Relaxed structures: Pm-3m NbIr3(110) on Pa-3 MgTe2(110)

3 cells of NbIr3(110) on 1 of MgTe2(110), with [1-11] along [001]; the film is strained by +4.6% and +4.6% in the plane and −1.8% along its normal. The learned potential PET-MAD placed the film on the substrate, for up to three pairs of terminations. DFT then relaxed up to 6 Å on each side of the interface, with the rest of the substrate held and the rest of the film rigid, and the same atoms of each slab alone.

The interface (45 Ir, 18 Mg, 15 Nb and 36 Te atoms), relaxed in r2SCAN+rVV10:
114
Lattice="7.0431 0 0 0 9.9604 0 0 0 48" pbc="T T F"
Te 4.68 4.923 6.537
Te 4.367 8.888 7.611
Te 2.595 1.087 7.692
Mg 7.023 5.008 8.084
Mg 6.939 0.112 8.171
Te 2.855 5.048 8.64
Te 6.169 2.602 9.173
Mg 3.574 7.519 10.111
Mg 3.378 2.477 10.162
Te 0.875 8.564 10.292
Te 6.234 6.386 10.371
Te 0.774 2.488 11.424
Te 4.297 0.016 11.569
Mg 0 0 12.719
Te 4.319 3.852 12.719
Mg 0 4.98 12.719
Te 2.724 6.108 12.719
Te 2.724 0 13.847
Te 6.246 7.47 14.081
Te 6.246 1.362 15.209
Mg 3.522 2.49 15.209
Te 0.797 3.618 15.209
Mg 3.522 7.47 15.209
Te 0.797 7.47 16.337
Te 4.319 4.98 16.571
Mg 0 0 17.699
Te 2.724 1.128 17.699
Mg 0 4.98 17.699
Te 4.319 8.832 17.699
Te 2.724 4.98 18.827
Te 6.246 2.49 19.061
Mg 3.522 2.49 20.189
Te 6.246 6.342 20.189
Mg 3.522 7.47 20.189
Te 0.797 8.598 20.189
Te 0.797 2.49 21.317
Te 4.319 0 21.552
Mg 0 0 22.679
Te 4.319 3.852 22.679
Mg 0 4.98 22.679
Te 2.724 6.108 22.679
Te 2.759 0.07 23.842
Te 6.654 7.469 24.161
Mg 4.048 7.668 24.573
Te 0.882 3.659 25.013
Mg 3.596 2.58 25.054
Te 6.304 1.431 25.183
Te 5.08 4.498 27.3
Te 0.809 8.717 27.401
Te 2.776 1.428 27.533
Mg 6.374 1.586 28.066
Te 1.856 4.785 28.286
Te 4.068 8.265 28.256
Mg 6.505 6.529 28.358
Ir 4.103 0.718 29.616
Ir 1.73 2.437 29.635
Ir 6.411 4.042 29.618
Ir 4.085 5.659 29.57
Ir 1.784 7.491 29.578
Ir 6.47 9.068 29.622
Nb 6.444 1.576 30.944
Ir 4.12 3.222 30.968
Nb 1.713 4.896 31.041
Ir 6.445 6.556 31.014
Nb 4.11 8.225 31.034
Ir 1.723 9.896 30.978
Ir 4.092 0.74 32.289
Ir 1.74 2.414 32.291
Ir 6.461 4.07 32.29
Ir 4.083 5.738 32.276
Ir 1.764 7.381 32.284
Ir 6.42 9.051 32.292
Ir 6.445 1.578 33.634
Nb 4.089 3.235 33.591
Nb 6.442 6.559 33.639
Nb 1.75 9.881 33.598
Ir 1.747 4.899 33.662
Ir 4.097 8.217 33.657
Ir 4.093 0.749 34.987
Ir 1.747 2.409 34.984
Ir 6.441 4.069 34.987
Ir 4.094 5.729 34.984
Ir 1.746 7.389 34.987
Ir 6.442 9.049 34.984
Nb 6.442 1.578 36.335
Ir 4.095 3.239 36.335
Nb 1.746 4.898 36.335
Ir 6.443 6.559 36.335
Nb 4.094 8.218 36.335
Ir 1.747 9.879 36.335
Ir 4.089 0.752 37.704
Ir 1.752 2.404 37.703
Ir 6.437 4.072 37.704
Ir 4.1 5.724 37.703
Ir 1.742 7.392 37.704
Ir 6.447 9.044 37.703
Ir 6.444 1.577 39.016
Nb 4.088 3.239 39.031
Ir 1.748 4.897 39.016
Nb 6.435 6.559 39.031
Ir 4.096 8.218 39.016
Nb 1.74 9.879 39.031
Ir 4.118 0.729 40.5
Ir 1.718 2.427 40.498
Ir 6.466 4.049 40.5
Ir 4.066 5.747 40.498
Ir 1.771 7.369 40.5
Ir 6.414 9.067 40.498
Nb 6.443 1.574 41.524
Ir 4.102 3.233 41.535
Nb 1.748 4.895 41.524
Ir 6.449 6.553 41.535
Nb 4.096 8.215 41.524
Ir 1.754 9.873 41.535

The slab of Pa-3 MgTe2(110) alone (18 Mg and 36 Te atoms), relaxed in r2SCAN+rVV10:
54
Lattice="7.0431 0 0 0 9.9604 0 0 0 35.84" pbc="T T F"
Te 4.68 4.923 6.752
Te 4.367 8.888 7.825
Te 2.595 1.087 7.906
Mg 7.023 5.008 8.298
Mg 6.939 0.112 8.385
Te 2.855 5.048 8.854
Te 6.169 2.602 9.387
Mg 3.574 7.519 10.325
Mg 3.378 2.477 10.376
Te 0.875 8.564 10.506
Te 6.234 6.386 10.585
Te 0.774 2.488 11.638
Te 4.297 0.016 11.784
Mg 0 0 12.933
Te 4.319 3.852 12.933
Mg 0 4.98 12.933
Te 2.724 6.108 12.933
Te 2.724 0 14.061
Te 6.246 7.47 14.295
Te 6.246 1.362 15.423
Mg 3.522 2.49 15.423
Te 0.797 3.618 15.423
Mg 3.522 7.47 15.423
Te 0.797 7.47 16.551
Te 4.319 4.98 16.785
Mg 0 0 17.913
Te 2.724 1.128 17.913
Mg 0 4.98 17.913
Te 4.319 8.832 17.913
Te 2.724 4.98 19.041
Te 6.246 2.49 19.275
Mg 3.522 2.49 20.403
Te 6.246 6.342 20.403
Mg 3.522 7.47 20.403
Te 0.797 8.598 20.403
Te 0.797 2.49 21.531
Te 4.319 0 21.765
Mg 0 0 22.893
Te 4.319 3.852 22.893
Mg 0 4.98 22.893
Te 2.724 6.108 22.893
Te 2.744 9.95 24.042
Te 6.27 7.471 24.213
Te 6.171 1.393 25.325
Te 0.8 3.582 25.261
Mg 3.46 2.437 25.518
Mg 3.657 7.491 25.473
Te 0.862 7.374 26.456
Te 4.207 4.907 26.983
Mg 0.086 9.868 27.469
Mg 0.046 4.954 27.578
Te 2.67 1.087 28.035
Te 4.418 8.869 27.956
Te 2.403 4.973 29.103

The strained slab of Pm-3m NbIr3(110) alone (45 Ir and 15 Nb atoms), relaxed in r2SCAN+rVV10:
60
Lattice="7.0431 0 0 0 9.9604 0 0 0 25.6" pbc="T T F"
Ir 4.16 0.687 6.908
Ir 1.678 2.458 6.908
Ir 6.507 4.007 6.908
Ir 4.026 5.778 6.908
Ir 1.812 7.327 6.908
Ir 6.373 9.098 6.908
Nb 6.438 1.574 8.043
Nb 1.742 4.894 8.043
Nb 4.09 8.214 8.043
Ir 4.093 3.232 8.158
Ir 6.441 6.552 8.158
Ir 1.745 9.872 8.158
Ir 4.094 0.756 9.482
Ir 1.744 2.387 9.482
Ir 6.442 4.076 9.482
Ir 4.092 5.708 9.482
Ir 1.746 7.396 9.482
Ir 6.439 9.028 9.482
Ir 6.441 1.571 10.816
Nb 4.091 3.233 10.802
Ir 1.746 4.892 10.816
Nb 6.439 6.553 10.802
Ir 4.093 8.212 10.816
Nb 1.744 9.873 10.802
Ir 4.092 0.742 12.155
Ir 1.746 2.402 12.152
Ir 6.44 4.062 12.155
Ir 4.093 5.722 12.152
Ir 1.745 7.382 12.155
Ir 6.441 9.042 12.152
Nb 6.441 1.571 13.503
Ir 4.094 3.232 13.504
Nb 1.745 4.891 13.503
Ir 6.442 6.552 13.504
Nb 4.093 8.211 13.503
Ir 1.746 9.872 13.504
Ir 4.088 0.745 14.873
Ir 1.751 2.397 14.872
Ir 6.436 4.065 14.873
Ir 4.099 5.717 14.872
Ir 1.741 7.385 14.873
Ir 6.446 9.037 14.872
Ir 6.442 1.57 16.185
Nb 4.086 3.232 16.2
Ir 1.747 4.89 16.185
Nb 6.434 6.552 16.2
Ir 4.095 8.21 16.185
Nb 1.739 9.872 16.2
Ir 4.117 0.722 17.668
Ir 1.717 2.42 17.667
Ir 6.465 4.042 17.668
Ir 4.065 5.74 17.667
Ir 1.77 7.362 17.668
Ir 6.413 9.06 17.667
Nb 6.442 1.567 18.692
Ir 4.101 3.225 18.703
Nb 1.747 4.888 18.692
Ir 6.448 6.546 18.703
Nb 4.094 8.208 18.692
Ir 1.753 9.866 18.703

The interface (45 Ir, 18 Mg, 15 Nb and 36 Te atoms), relaxed in r2SCAN+rVV10:
114
Lattice="7.0431 0 0 0 9.9604 0 0 0 50.4" pbc="T T F"
Te 4.68 4.923 7.576
Te 4.367 8.888 8.65
Te 2.595 1.087 8.73
Mg 7.023 5.008 9.122
Mg 6.939 0.112 9.209
Te 2.855 5.048 9.679
Te 6.169 2.602 10.211
Mg 3.574 7.519 11.15
Mg 3.378 2.477 11.2
Te 0.875 8.564 11.331
Te 6.234 6.386 11.409
Te 0.774 2.488 12.463
Te 4.297 0.016 12.608
Mg 0 0 13.757
Te 4.319 3.852 13.757
Mg 0 4.98 13.757
Te 2.724 6.108 13.757
Te 2.724 0 14.885
Te 6.246 7.47 15.12
Te 6.246 1.362 16.248
Mg 3.522 2.49 16.248
Te 0.797 3.618 16.248
Mg 3.522 7.47 16.248
Te 0.797 7.47 17.375
Te 4.319 4.98 17.61
Mg 0 0 18.738
Te 2.724 1.128 18.738
Mg 0 4.98 18.738
Te 4.319 8.832 18.738
Te 2.724 4.98 19.866
Te 6.246 2.49 20.1
Mg 3.522 2.49 21.228
Te 6.246 6.342 21.228
Mg 3.522 7.47 21.228
Te 0.797 8.598 21.228
Te 0.797 2.49 22.356
Te 4.319 0 22.59
Mg 0 0 23.718
Te 4.319 3.852 23.718
Mg 0 4.98 23.718
Te 2.724 6.108 23.718
Te 2.825 0.024 24.953
Te 6.455 7.515 25.032
Te 0.973 3.653 26.042
Mg 3.861 7.399 25.96
Mg 3.743 2.678 26.246
Te 6.358 1.497 26.537
Mg 6.864 5.98 27.285
Te 4.319 5.137 27.825
Te 2.78 1.365 28.645
Te 0.656 8.291 28.616
Mg 5.657 1.991 29.392
Te 3.929 8.2 29.546
Te 1.339 4.855 29.624
Ir 4.064 0.491 30.902
Nb 4.229 5.461 30.916
Ir 1.769 7.211 30.883
Nb 1.734 2.259 30.999
Ir 6.397 3.934 31.033
Nb 6.428 8.867 30.989
Ir 6.484 1.36 32.068
Ir 4.114 3.049 32.142
Ir 6.429 6.42 32.143
Ir 1.807 4.711 32.219
Ir 4.099 8.013 32.217
Ir 1.72 9.687 32.182
Ir 4.098 5.554 33.544
Nb 4.07 0.575 33.563
Ir 1.752 2.224 33.565
Nb 6.461 3.88 33.618
Nb 1.722 7.245 33.586
Ir 6.436 8.864 33.574
Ir 6.421 1.417 34.875
Ir 4.095 3.04 34.881
Ir 1.746 4.74 34.898
Ir 6.445 6.366 34.89
Ir 4.072 8.042 34.893
Ir 1.755 9.696 34.892
Ir 4.097 0.569 36.249
Nb 1.748 2.228 36.248
Ir 6.444 3.889 36.249
Nb 4.096 5.548 36.248
Ir 1.749 7.209 36.249
Nb 6.443 8.868 36.248
Ir 6.444 1.399 37.598
Ir 4.095 3.059 37.601
Ir 1.748 4.719 37.598
Ir 6.443 6.379 37.601
Ir 4.096 8.04 37.598
Ir 1.747 9.699 37.601
Ir 1.749 2.228 38.949
Ir 4.096 5.548 38.949
Ir 6.444 8.869 38.949
Nb 4.093 0.572 38.992
Nb 6.441 3.892 38.992
Nb 1.745 7.213 38.992
Ir 6.428 1.405 40.283
Ir 4.107 3.05 40.284
Ir 1.733 4.725 40.283
Ir 6.455 6.37 40.284
Ir 4.081 8.045 40.283
Ir 1.759 9.69 40.284
Ir 4.098 0.57 41.64
Ir 6.446 3.89 41.64
Ir 1.751 7.21 41.64
Nb 1.747 2.238 41.741
Nb 4.095 5.559 41.741
Nb 6.442 8.879 41.741
Ir 6.514 1.351 42.858
Ir 4.03 3.108 42.857
Ir 1.818 4.671 42.858
Ir 6.377 6.428 42.857
Ir 4.166 7.991 42.858
Ir 1.682 9.748 42.857

The strained slab of Pm-3m NbIr3(110) alone (45 Ir and 15 Nb atoms), relaxed in r2SCAN+rVV10:
60
Lattice="7.0431 0 0 0 9.9604 0 0 0 25.6" pbc="T T F"
Ir 4.095 0.57 6.938
Nb 1.747 2.23 6.911
Ir 6.442 3.89 6.938
Nb 4.095 5.55 6.911
Ir 1.747 7.21 6.938
Nb 6.442 8.871 6.911
Ir 6.47 1.379 7.945
Ir 4.067 3.082 7.946
Ir 1.774 4.699 7.945
Ir 6.415 6.401 7.946
Ir 4.122 8.019 7.945
Ir 1.72 9.722 7.946
Nb 4.093 0.571 9.43
Ir 1.747 2.23 9.393
Nb 6.441 3.892 9.43
Ir 4.094 5.551 9.393
Nb 1.746 7.212 9.43
Ir 6.443 8.87 9.393
Ir 6.435 1.405 10.737
Ir 4.101 3.057 10.738
Ir 1.74 4.725 10.737
Ir 6.449 6.377 10.738
Ir 4.087 8.045 10.737
Ir 1.753 9.697 10.738
Ir 4.095 0.571 12.097
Nb 1.746 2.23 12.097
Ir 6.443 3.891 12.097
Nb 4.094 5.55 12.097
Ir 1.748 7.211 12.097
Nb 6.442 8.87 12.097
Ir 6.442 1.401 13.446
Ir 4.093 3.061 13.449
Ir 1.747 4.721 13.446
Ir 6.441 6.381 13.449
Ir 4.095 8.041 13.446
Ir 1.746 9.701 13.449
Nb 4.091 0.574 14.84
Ir 1.747 2.23 14.797
Nb 6.439 3.894 14.84
Ir 4.095 5.55 14.797
Nb 1.744 7.214 14.84
Ir 6.442 8.87 14.797
Ir 6.427 1.407 16.131
Ir 4.105 3.051 16.133
Ir 1.732 4.727 16.131
Ir 6.453 6.372 16.133
Ir 4.079 8.047 16.131
Ir 1.758 9.692 16.133
Ir 4.097 0.572 17.488
Ir 6.445 3.892 17.488
Ir 1.749 7.212 17.488
Nb 1.746 2.24 17.589
Nb 4.093 5.56 17.589
Nb 6.441 8.88 17.589
Ir 6.512 1.353 18.706
Ir 4.028 3.11 18.705
Ir 1.817 4.673 18.706
Ir 6.376 6.43 18.705
Ir 4.165 7.993 18.706
Ir 1.68 9.75 18.705
